Relaxed structures from a DFT study of the gas-phase ligand exchange MoI4 + Al(CH3)2Cl → MoClI3 + Al(CH3)2I

They can include metastable forms and fragments. Learned potentials proposed many of the starting structures.

An intermediate (1 Al, 2 C, 1 Cl, 6 H, 4 I and 1 Mo atoms, triplet), relaxed in ωB97X-D3(BJ):
15
pbc="F F F"
Mo -1.911 1.344 1.323
I -0.271 2.074 -0.611
I -0.956 0.735 3.595
I -4.354 0.727 0.969
I -2.366 3.823 1.879
Al 0.509 -0.511 -0.542
C 2.023 -0.518 0.671
H 2.323 -1.55 0.923
H 1.787 -0.003 1.617
H 2.902 -0.02 0.226
C 0.432 -1.163 -2.368
H 0.579 -2.257 -2.404
H 1.219 -0.709 -2.994
H -0.54 -0.944 -2.838
Cl -1.376 -1.029 0.553
